Relaxed structures from a DFT study of SiCl2CH2CHCH2 adsorbed on Si-terminated CoSi2(111)

They can include metastable forms and reference structures, such as a clean host or a free molecule. Learned potentials proposed many of the starting structures, and made any amorphous part.

A slab (C3Cl2Co36H5Si73), relaxed in rev-vdW-DF2 with the first 54 atoms held:
119
Lattice="11.3475 0 0 -5.6737 9.8272 0 0 0 27.5" pbc="T T F"
Si 0 2.184 6
Si 3.783 2.184 6
Si 7.565 2.184 6
Si -1.891 5.46 6
Si 1.891 5.46 6
Si 5.674 5.46 6
Si -3.782 8.735 6
Si 0 8.735 6
Si 3.783 8.735 6
Co 1.891 1.092 6.772
Co 5.674 1.092 6.772
Co 9.456 1.092 6.772
Co 0 4.368 6.772
Co 3.783 4.368 6.772
Co 7.565 4.368 6.772
Co -1.891 7.643 6.772
Co 1.891 7.643 6.772
Co 5.674 7.643 6.772
Si 0 0 7.544
Si 3.783 0 7.544
Si 7.565 0 7.544
Si -1.891 3.276 7.544
Si 1.891 3.276 7.544
Si 5.674 3.276 7.544
Si -3.783 6.552 7.544
Si 0 6.552 7.544
Si 3.783 6.552 7.544
Si 1.891 1.092 9.088
Si 5.674 1.092 9.088
Si 9.456 1.092 9.088
Si 0 4.368 9.088
Si 3.783 4.368 9.088
Si 7.565 4.368 9.088
Si -1.891 7.643 9.088
Si 1.891 7.643 9.088
Si 5.674 7.643 9.088
Co 0 0 9.861
Co 3.783 0 9.861
Co 7.565 0 9.861
Co -1.891 3.276 9.861
Co 1.891 3.276 9.861
Co 5.674 3.276 9.861
Co -3.783 6.552 9.861
Co 0 6.552 9.861
Co 3.783 6.552 9.861
Si 0 2.184 10.633
Si 3.783 2.184 10.633
Si 7.565 2.184 10.633
Si -1.891 5.46 10.633
Si 1.891 5.46 10.633
Si 5.674 5.46 10.633
Si -3.782 8.735 10.633
Si 0 8.735 10.633
Si 3.783 8.735 10.633
Si -1.874 3.261 12.182
Si 1.914 3.266 12.18
Si 5.695 3.296 12.196
Si -3.768 6.539 12.182
Si 0.01 6.532 12.186
Si 3.812 6.542 12.192
Si -5.655 9.815 12.181
Si -1.886 9.806 12.188
Si 1.936 9.826 12.199
Co 0.02 2.172 12.917
Co 3.804 2.173 12.92
Co 7.581 2.199 12.947
Co -1.892 5.432 12.939
Co 1.911 5.451 12.925
Co 0.031 8.727 12.913
Co 5.701 5.481 12.995
Co -3.79 8.713 12.962
Co 3.831 8.715 12.971
Si 1.902 1.088 13.692
Si 5.691 1.088 13.689
Si 9.472 1.092 13.704
Si 0.014 4.359 13.689
Si 3.795 4.357 13.702
Si -1.871 7.633 13.661
Si 1.911 7.636 13.702
Si 7.575 4.367 13.779
Si 5.691 7.642 13.817
Si 0.015 2.213 15.203
Si 3.762 2.162 15.222
Si -1.859 5.424 15.236
Si 1.883 5.442 15.226
Si 0.023 8.733 15.221
Si 7.574 2.207 15.263
Si 5.678 5.48 15.299
Si 3.819 8.724 15.278
Si -3.779 8.76 15.262
Co -1.874 7.641 15.935
Co 1.875 1.088 16.001
Co 5.68 1.089 15.985
Co 9.463 1.096 16.002
Co 3.795 4.349 16.005
Co 0.005 4.366 16.001
Co 1.908 7.651 16.01
Co 7.559 4.388 16.232
Co 5.7 7.653 16.367
Si -3.687 6.582 16.587
Si 3.794 -0.001 16.662
Si 7.558 0.01 16.672
Si -0.021 0.097 16.692
Si -1.843 3.246 16.702
Si 5.626 3.222 16.656
Si 1.892 3.27 16.701
Si 3.685 6.487 16.662
Si 0.005 6.565 16.671
C 6.531 7.259 18.319
C 5.601 8.432 18.295
Si 7.37 4.585 18.509
H -3.814 7.615 18.627
H 4.594 8.277 18.701
H 5.136 5.662 18.839
H -5.279 9.302 18.794
C 6.172 5.976 19.05
Cl -2.204 5.161 19.521
Cl 6.775 2.89 19.616
H 6.273 6.111 20.141

A slab (C3Cl2Co36H5Si73), relaxed in rev-vdW-DF2 with the first 54 atoms held:
119
Lattice="11.3475 0 0 -5.6737 9.8272 0 0 0 27.5" pbc="T T F"
Si 0 2.184 6
Si 3.783 2.184 6
Si 7.565 2.184 6
Si -1.891 5.46 6
Si 1.891 5.46 6
Si 5.674 5.46 6
Si -3.782 8.735 6
Si 0 8.735 6
Si 3.783 8.735 6
Co 1.891 1.092 6.772
Co 5.674 1.092 6.772
Co 9.456 1.092 6.772
Co 0 4.368 6.772
Co 3.783 4.368 6.772
Co 7.565 4.368 6.772
Co -1.891 7.643 6.772
Co 1.891 7.643 6.772
Co 5.674 7.643 6.772
Si 0 0 7.544
Si 3.783 0 7.544
Si 7.565 0 7.544
Si -1.891 3.276 7.544
Si 1.891 3.276 7.544
Si 5.674 3.276 7.544
Si -3.783 6.552 7.544
Si 0 6.552 7.544
Si 3.783 6.552 7.544
Si 1.891 1.092 9.088
Si 5.674 1.092 9.088
Si 9.456 1.092 9.088
Si 0 4.368 9.088
Si 3.783 4.368 9.088
Si 7.565 4.368 9.088
Si -1.891 7.643 9.088
Si 1.891 7.643 9.088
Si 5.674 7.643 9.088
Co 0 0 9.861
Co 3.783 0 9.861
Co 7.565 0 9.861
Co -1.891 3.276 9.861
Co 1.891 3.276 9.861
Co 5.674 3.276 9.861
Co -3.783 6.552 9.861
Co 0 6.552 9.861
Co 3.783 6.552 9.861
Si 0 2.184 10.633
Si 3.783 2.184 10.633
Si 7.565 2.184 10.633
Si -1.891 5.46 10.633
Si 1.891 5.46 10.633
Si 5.674 5.46 10.633
Si -3.782 8.735 10.633
Si 0 8.735 10.633
Si 3.783 8.735 10.633
Si 7.598 0.005 12.194
Si -1.868 3.259 12.188
Si 1.918 3.259 12.183
Si 5.705 3.277 12.196
Si -3.764 6.53 12.181
Si 0.013 6.526 12.19
Si 3.822 6.535 12.198
Si -5.65 9.804 12.185
Si -1.873 9.803 12.187
Co 0.024 2.16 12.925
Co 3.808 2.167 12.921
Co 1.915 5.442 12.93
Co -3.771 8.711 12.947
Co 0.032 8.722 12.92
Co 3.808 8.725 12.939
Co 7.592 2.195 12.956
Co -1.887 5.431 12.958
Co 5.711 5.452 12.983
Si 1.912 1.078 13.688
Si 5.697 1.086 13.69
Si 9.478 1.087 13.719
Si 0.015 4.351 13.692
Si 3.807 4.353 13.705
Si -1.871 7.63 13.664
Si 1.913 7.63 13.696
Si 7.581 4.365 13.796
Si 5.685 7.634 13.752
Si 0.03 2.191 15.216
Si 3.784 2.156 15.224
Si 1.901 5.434 15.233
Si -3.781 8.726 15.25
Si 0.032 8.731 15.226
Si 3.784 8.746 15.237
Si 7.596 2.198 15.275
Si -1.878 5.431 15.277
Si 5.717 5.488 15.308
Co -1.86 7.642 15.937
Co 1.893 1.08 15.99
Co 5.7 1.085 15.983
Co 9.491 1.085 16.036
Co 3.811 4.337 16.004
Co 0.014 4.356 15.996
Co 1.91 7.643 16.006
Co 5.623 7.674 16.109
Co 7.584 4.372 16.251
Si 3.804 0.003 16.643
Si 3.719 6.493 16.628
Si 0.026 0.018 16.702
Si 7.572 0.002 16.684
Si -1.833 3.236 16.701
Si 5.647 3.221 16.66
Si 1.907 3.262 16.689
Si -3.718 6.62 16.712
Si 0.015 6.557 16.656
C 5.872 8.297 18.212
Si 7.498 4.49 18.547
C 6.929 7.188 18.454
H 4.898 8.083 18.675
H -5.109 9.219 18.715
H 5.366 5.699 18.802
H -3.561 7.584 19.021
C 6.396 5.922 19.135
Cl -2.001 4.952 19.488
Cl 6.878 2.771 19.601
H 6.386 6.003 20.233

A slab (C3Cl2Co36H5Si73), relaxed in rev-vdW-DF2 with the first 54 atoms held:
119
Lattice="11.3475 0 0 -5.6737 9.8272 0 0 0 27.5" pbc="T T F"
Si 0 2.184 6
Si 3.783 2.184 6
Si 7.565 2.184 6
Si -1.891 5.46 6
Si 1.891 5.46 6
Si 5.674 5.46 6
Si -3.782 8.735 6
Si 0 8.735 6
Si 3.783 8.735 6
Co 1.891 1.092 6.772
Co 5.674 1.092 6.772
Co 9.456 1.092 6.772
Co 0 4.368 6.772
Co 3.783 4.368 6.772
Co 7.565 4.368 6.772
Co -1.891 7.643 6.772
Co 1.891 7.643 6.772
Co 5.674 7.643 6.772
Si 0 0 7.544
Si 3.783 0 7.544
Si 7.565 0 7.544
Si -1.891 3.276 7.544
Si 1.891 3.276 7.544
Si 5.674 3.276 7.544
Si -3.783 6.552 7.544
Si 0 6.552 7.544
Si 3.783 6.552 7.544
Si 1.891 1.092 9.088
Si 5.674 1.092 9.088
Si 9.456 1.092 9.088
Si 0 4.368 9.088
Si 3.783 4.368 9.088
Si 7.565 4.368 9.088
Si -1.891 7.643 9.088
Si 1.891 7.643 9.088
Si 5.674 7.643 9.088
Co 0 0 9.861
Co 3.783 0 9.861
Co 7.565 0 9.861
Co -1.891 3.276 9.861
Co 1.891 3.276 9.861
Co 5.674 3.276 9.861
Co -3.783 6.552 9.861
Co 0 6.552 9.861
Co 3.783 6.552 9.861
Si 0 2.184 10.633
Si 3.783 2.184 10.633
Si 7.565 2.184 10.633
Si -1.891 5.46 10.633
Si 1.891 5.46 10.633
Si 5.674 5.46 10.633
Si -3.782 8.735 10.633
Si 0 8.735 10.633
Si 3.783 8.735 10.633
Si 0.021 -0.001 12.195
Si -1.864 3.258 12.182
Si 1.901 3.256 12.197
Si 5.71 3.25 12.189
Si -3.749 6.529 12.187
Si 0.027 6.529 12.186
Si 3.8 6.554 12.193
Si -1.864 9.81 12.183
Si 1.919 9.813 12.188
Co 3.806 2.166 12.927
Co -1.857 5.438 12.949
Co 1.912 5.447 12.937
Co 5.691 5.446 12.92
Co -3.758 8.719 12.921
Co 0.024 8.712 12.924
Co 0.004 2.174 12.982
Co 7.604 2.157 12.961
Co 3.802 8.746 12.956
Si 1.903 1.078 13.702
Si 5.694 1.074 13.695
Si 3.799 4.353 13.694
Si 7.584 4.355 13.667
Si -1.873 7.63 13.69
Si 1.908 7.636 13.718
Si 5.69 7.638 13.69
Si 9.475 1.088 13.796
Si 0.025 4.358 13.751
Si 3.805 2.159 15.23
Si 1.923 5.469 15.235
Si 5.675 5.455 15.228
Si -3.75 8.709 15.224
Si 0.001 8.742 15.217
Si -0.014 2.211 15.31
Si 7.582 2.155 15.28
Si -1.862 5.45 15.251
Si 3.783 8.747 15.275
Co 7.562 4.363 15.939
Co 1.89 1.063 16
Co 5.686 1.079 16
Co 3.793 4.367 16.002
Co -1.866 7.631 15.993
Co 1.886 7.635 16.035
Co 5.678 7.636 15.982
Co 0.078 4.401 16.109
Co 9.464 1.093 16.25
Si 1.974 3.22 16.623
Si -3.782 6.554 16.649
Si 5.677 3.279 16.659
Si 9.415 3.342 16.715
Si -0.001 6.57 16.7
Si 3.795 6.552 16.68
Si -5.624 9.77 16.659
Si -1.889 9.814 16.69
Si 1.853 9.787 16.701
C -0.178 5.011 18.212
Si 9.542 1.207 18.548
C -1.235 3.904 18.46
H 0.794 4.801 18.68
H -0.547 5.936 18.709
H 0.328 2.412 18.798
H -2.091 4.298 19.029
C -0.7 2.636 19.136
Cl 7.696 1.672 19.491
Cl 4.484 9.312 19.599
H -0.687 2.714 20.235

A slab (C3Cl2Co36H5Si73), relaxed in rev-vdW-DF2 with the first 54 atoms held:
119
Lattice="11.3475 0 0 -5.6737 9.8272 0 0 0 27.5" pbc="T T F"
Si 0 2.184 6
Si 3.783 2.184 6
Si 7.565 2.184 6
Si -1.891 5.46 6
Si 1.891 5.46 6
Si 5.674 5.46 6
Si -3.782 8.735 6
Si 0 8.735 6
Si 3.783 8.735 6
Co 1.891 1.092 6.772
Co 5.674 1.092 6.772
Co 9.456 1.092 6.772
Co 0 4.368 6.772
Co 3.783 4.368 6.772
Co 7.565 4.368 6.772
Co -1.891 7.643 6.772
Co 1.891 7.643 6.772
Co 5.674 7.643 6.772
Si 0 0 7.544
Si 3.783 0 7.544
Si 7.565 0 7.544
Si -1.891 3.276 7.544
Si 1.891 3.276 7.544
Si 5.674 3.276 7.544
Si -3.783 6.552 7.544
Si 0 6.552 7.544
Si 3.783 6.552 7.544
Si 1.891 1.092 9.088
Si 5.674 1.092 9.088
Si 9.456 1.092 9.088
Si 0 4.368 9.088
Si 3.783 4.368 9.088
Si 7.565 4.368 9.088
Si -1.891 7.643 9.088
Si 1.891 7.643 9.088
Si 5.674 7.643 9.088
Co 0 0 9.861
Co 3.783 0 9.861
Co 7.565 0 9.861
Co -1.891 3.276 9.861
Co 1.891 3.276 9.861
Co 5.674 3.276 9.861
Co -3.783 6.552 9.861
Co 0 6.552 9.861
Co 3.783 6.552 9.861
Si 0 2.184 10.633
Si 3.783 2.184 10.633
Si 7.565 2.184 10.633
Si -1.891 5.46 10.633
Si 1.891 5.46 10.633
Si 5.674 5.46 10.633
Si -3.782 8.735 10.633
Si 0 8.735 10.633
Si 3.783 8.735 10.633
Si -1.863 3.249 12.189
Si 1.914 3.252 12.19
Si 5.69 3.28 12.193
Si -3.758 6.55 12.192
Si 0.025 6.539 12.183
Si 3.807 6.538 12.187
Si -5.645 9.806 12.183
Si -1.881 9.809 12.193
Si 1.932 9.805 12.191
Co 3.803 2.17 12.938
Co 7.576 2.169 12.924
Co -1.865 5.437 12.92
Co 1.908 5.442 12.921
Co 0.027 8.727 12.923
Co 0.028 2.156 12.951
Co 5.696 5.475 12.954
Co -3.777 8.724 12.985
Co 3.826 8.708 12.961
Si 5.687 1.077 13.71
Si 9.471 1.077 13.679
Si 0.018 4.348 13.7
Si 3.8 4.364 13.7
Si 7.582 4.36 13.689
Si -1.873 7.627 13.679
Si 1.912 7.628 13.698
Si 1.914 1.087 13.751
Si 5.695 7.637 13.803
Si 3.816 2.189 15.24
Si 7.555 2.166 15.232
Si -1.855 5.437 15.225
Si 1.89 5.449 15.219
Si 0.042 8.71 15.221
Si 0.05 2.161 15.262
Si 5.692 5.471 15.272
Si -3.792 8.742 15.303
Si 3.803 8.705 15.278
Co 5.665 1.069 16.028
Co 9.454 1.083 15.957
Co 0.005 4.345 16.013
Co 3.81 4.37 16.001
Co 7.576 4.358 15.979
Co -1.871 7.635 15.958
Co 1.912 7.621 16.007
Co 1.974 1.122 16.113
Co 5.699 7.629 16.272
Si 11.305 0.065 16.704
Si 5.698 3.269 16.677
Si 9.444 3.272 16.662
Si 1.917 3.356 16.658
Si -3.695 6.501 16.676
Si 0.002 6.541 16.684
Si 3.741 6.511 16.695
Si -1.868 9.78 16.682
Si 1.894 9.822 16.672
C 2.274 0.55 18.206
C 0.744 0.502 18.425
Si 5.807 7.584 18.534
H -2.981 9.42 18.584
H 0.388 1.513 18.685
H 2.76 1.358 18.772
Cl -3.709 6.581 19.272
C 5.915 9.271 19.412
Cl 4.385 6.484 19.661
H 4.881 9.519 19.71
H -4.821 9.197 20.33

A slab (C3Cl2Co36H5Si73), relaxed in rev-vdW-DF2 with the first 54 atoms held:
119
Lattice="11.3475 0 0 -5.6737 9.8272 0 0 0 27.5" pbc="T T F"
Si 0 2.184 6
Si 3.783 2.184 6
Si 7.565 2.184 6
Si -1.891 5.46 6
Si 1.891 5.46 6
Si 5.674 5.46 6
Si -3.782 8.735 6
Si 0 8.735 6
Si 3.783 8.735 6
Co 1.891 1.092 6.772
Co 5.674 1.092 6.772
Co 9.456 1.092 6.772
Co 0 4.368 6.772
Co 3.783 4.368 6.772
Co 7.565 4.368 6.772
Co -1.891 7.643 6.772
Co 1.891 7.643 6.772
Co 5.674 7.643 6.772
Si 0 0 7.544
Si 3.783 0 7.544
Si 7.565 0 7.544
Si -1.891 3.276 7.544
Si 1.891 3.276 7.544
Si 5.674 3.276 7.544
Si -3.783 6.552 7.544
Si 0 6.552 7.544
Si 3.783 6.552 7.544
Si 1.891 1.092 9.088
Si 5.674 1.092 9.088
Si 9.456 1.092 9.088
Si 0 4.368 9.088
Si 3.783 4.368 9.088
Si 7.565 4.368 9.088
Si -1.891 7.643 9.088
Si 1.891 7.643 9.088
Si 5.674 7.643 9.088
Co 0 0 9.861
Co 3.783 0 9.861
Co 7.565 0 9.861
Co -1.891 3.276 9.861
Co 1.891 3.276 9.861
Co 5.674 3.276 9.861
Co -3.783 6.552 9.861
Co 0 6.552 9.861
Co 3.783 6.552 9.861
Si 0 2.184 10.633
Si 3.783 2.184 10.633
Si 7.565 2.184 10.633
Si -1.891 5.46 10.633
Si 1.891 5.46 10.633
Si 5.674 5.46 10.633
Si -3.782 8.735 10.633
Si 0 8.735 10.633
Si 3.783 8.735 10.633
Si 7.601 0.005 12.194
Si -1.865 3.262 12.188
Si 1.919 3.261 12.183
Si 5.704 3.276 12.192
Si -3.762 6.53 12.181
Si 0.009 6.528 12.192
Si 3.822 6.535 12.193
Si -5.647 9.802 12.19
Si -1.868 9.799 12.189
Co 0.03 2.166 12.921
Co 3.807 2.16 12.921
Co 1.913 5.449 12.924
Co -3.764 8.708 12.95
Co 0.038 8.72 12.922
Co 3.808 8.722 12.941
Co 7.592 2.198 12.954
Co -1.89 5.431 12.958
Co 5.712 5.451 12.986
Si 1.911 1.073 13.699
Si 5.696 1.082 13.688
Si 9.478 1.088 13.701
Si 0.015 4.354 13.696
Si 3.802 4.35 13.678
Si -1.867 7.628 13.679
Si 1.916 7.627 13.71
Si 7.581 4.361 13.8
Si 5.689 7.639 13.752
Si 0.034 2.173 15.217
Si 3.78 2.163 15.227
Si 1.881 5.434 15.223
Si 0.042 8.716 15.231
Si 3.784 8.738 15.243
Si 7.579 2.194 15.271
Si -1.882 5.429 15.275
Si 5.714 5.467 15.303
Si -3.8 8.713 15.262
Co 1.914 1.071 16.011
Co 5.691 1.081 15.979
Co 9.458 1.093 16.002
Co 0.007 4.346 16.003
Co 3.79 4.36 15.957
Co -1.861 7.635 15.957
Co 1.93 7.619 16.029
Co 5.623 7.672 16.115
Co 7.567 4.351 16.272
Si -0.001 0.081 16.657
Si -1.828 3.236 16.69
Si 5.608 3.224 16.675
Si 1.907 3.265 16.682
Si 0.015 6.547 16.669
Si 3.782 6.503 16.686
Si -3.715 6.615 16.704
Si -1.858 9.821 16.656
Si 1.887 9.819 16.678
C 5.31 7.097 18.208
C 6.84 7.05 18.424
Si 7.448 4.305 18.531
H 4.891 6.141 18.592
H -4.152 8.06 18.687
H 4.826 7.909 18.771
Cl 5.613 3.306 19.267
C 7.345 5.99 19.409
Cl 8.863 3.198 19.659
H -2.965 6.237 19.699
H 6.742 5.923 20.332
